Relaxed surfaces of MoGeSi (Pnma)

Miller indices refer to the conventional cell with roughly a = 6.2 Å, b = 3.4 Å, c = 8.4 Å. A slab's termination, or an adsorbate's site, needn't be the most stable one. Unless it was free, the lattice is the bulk crystal's, which may come from another functional.

A (102) slab (12 Ge, 12 Mo and 12 Si atoms), relaxed in r2SCAN:
36
Lattice="3.4142 0 0 0 14.9778 0 0 0 24.6698" pbc="T T F"
Ge 2.561 2.529 7.813
Si 0.854 13.848 7.757
Ge 2.561 6.371 8.049
Si 2.561 9.47 8.046
Mo 0.854 4.48 8.521
Mo 2.561 12.022 8.588
Mo 2.561 0.161 9.15
Mo 0.854 7.868 9.202
Si 0.854 10.375 9.536
Ge 0.854 2.057 9.885
Ge 0.854 13.333 10.137
Si 2.561 4.073 10.35
Si 0.854 5.776 10.735
Ge 2.561 7.763 11.214
Ge 2.561 11.424 11.278
Si 2.561 14.507 11.624
Mo 2.561 2.063 11.936
Mo 0.854 9.609 12.071
Mo 2.561 5.369 12.599
Mo 0.854 12.915 12.733
Si 0.854 0.47 13.046
Ge 0.854 3.554 13.392
Ge 0.854 7.215 13.456
Si 2.561 9.201 13.935
Si 0.854 10.905 14.32
Ge 2.561 1.645 14.533
Ge 2.561 12.92 14.785
Si 2.561 4.603 15.134
Mo 2.561 7.109 15.468
Mo 0.854 14.817 15.52
Mo 0.854 2.956 16.082
Mo 2.561 10.497 16.149
Si 0.854 5.508 16.624
Ge 0.854 8.607 16.621
Si 2.561 1.129 16.912
Ge 0.854 12.449 16.857

A (101) slab (12 Ge, 12 Mo and 12 Si atoms), relaxed in r2SCAN:
36
Lattice="3.4142 0 0 0 10.4769 0 0 0 28.9672" pbc="T T F"
Mo 0.854 1.904 7.55
Ge 2.561 3.746 7.554
Ge 0.854 9.789 7.916
Si 2.561 6.608 8.628
Si 2.561 0.832 9.031
Mo 0.854 4.796 9.173
Mo 2.561 8.881 9.834
Si 0.854 2.33 9.955
Si 0.854 7.054 10.294
Ge 2.561 4.036 11.026
Mo 2.561 1.329 11.584
Ge 0.854 9.784 11.675
Ge 2.561 7.532 12.259
Mo 0.854 5.519 12.41
Ge 0.854 2.796 12.984
Si 2.561 10.26 13.64
Si 2.561 4.504 14.025
Mo 0.854 8.413 14.1
Mo 2.561 2.064 14.867
Si 0.854 5.973 14.942
Si 0.854 0.217 15.327
Ge 2.561 7.68 15.983
Mo 2.561 4.957 16.558
Ge 0.854 2.945 16.708
Ge 2.561 0.693 17.292
Mo 0.854 9.148 17.383
Ge 0.854 6.441 17.942
Si 2.561 3.423 18.673
Si 2.561 8.147 19.012
Mo 0.854 1.596 19.133
Mo 2.561 5.681 19.795
Si 0.854 9.645 19.936
Si 0.854 3.869 20.339
Ge 2.561 0.688 21.051
Ge 0.854 6.731 21.413
Mo 2.561 8.573 21.417

A (100) slab (8 Ge, 8 Mo and 8 Si atoms), relaxed in r2SCAN:
24
Lattice="3.4142 0 0 0 8.4602 0 0 0 26.0815" pbc="T T F"
Ge 0.854 0.958 7.368
Si 0.854 4.577 7.746
Mo 2.561 2.79 8.406
Mo 0.854 7.047 8.49
Si 2.561 0.332 9.126
Ge 2.561 5.366 9.515
Ge 0.854 3.149 10.363
Si 0.854 8.135 10.754
Mo 2.561 1.457 11.473
Mo 0.854 5.684 11.537
Si 2.561 3.912 12.23
Ge 2.561 7.388 12.612
Ge 0.854 1.072 13.469
Si 0.854 4.549 13.851
Mo 2.561 2.776 14.544
Mo 0.854 7.003 14.609
Si 2.561 0.325 15.328
Ge 2.561 5.311 15.719
Ge 0.854 3.094 16.567
Si 0.854 8.129 16.955
Mo 2.561 1.413 17.591
Mo 0.854 5.67 17.675
Si 2.561 3.883 18.335
Ge 2.561 7.502 18.713

A (201) slab (16 Ge, 16 Mo and 16 Si atoms), relaxed in r2SCAN:
48
Lattice="3.4142 0 0 0 18.0136 0 0 0 25.1533" pbc="T T F"
Si 2.561 7.897 7.348
Si 0.854 3.531 7.437
Mo 0.854 6.089 7.389
Ge 0.854 11.125 7.568
Mo 0.854 13.709 7.833
Ge 0.854 0.171 8.331
Ge 2.561 15.496 8.303
Mo 2.561 2.102 8.75
Ge 2.561 4.845 8.88
Si 2.561 12.331 9.02
Si 0.854 7.907 9.053
Mo 2.561 9.801 9.155
Mo 0.854 16.148 10.169
Si 2.561 0.043 10.252
Si 0.854 13.544 10.297
Ge 0.854 3.117 10.449
Mo 0.854 5.879 10.668
Ge 2.561 7.849 11.077
Ge 0.854 10.169 11.146
Mo 2.561 12.147 11.614
Ge 2.561 14.901 11.797
Si 2.561 4.458 11.928
Si 0.854 17.999 12.006
Mo 2.561 1.886 12.055
Mo 0.854 8.181 13.098
Si 2.561 10.081 13.147
Si 0.854 5.609 13.226
Ge 0.854 13.18 13.356
Mo 0.854 15.933 13.54
Ge 2.561 17.911 14.007
Ge 0.854 2.218 14.077
Mo 2.561 4.187 14.485
Ge 2.561 6.95 14.705
Si 0.854 10.024 14.901
Si 2.561 14.536 14.857
Mo 2.561 11.933 14.985
Mo 0.854 0.266 15.998
Si 2.561 2.16 16.101
Si 0.854 15.749 16.133
Ge 0.854 5.222 16.273
Mo 0.854 7.965 16.403
Ge 2.561 9.896 16.822
Ge 0.854 12.584 16.85
Mo 2.561 14.372 17.32
Ge 2.561 16.955 17.586
Si 2.561 6.536 17.716
Si 0.854 2.17 17.805
Mo 2.561 3.977 17.765
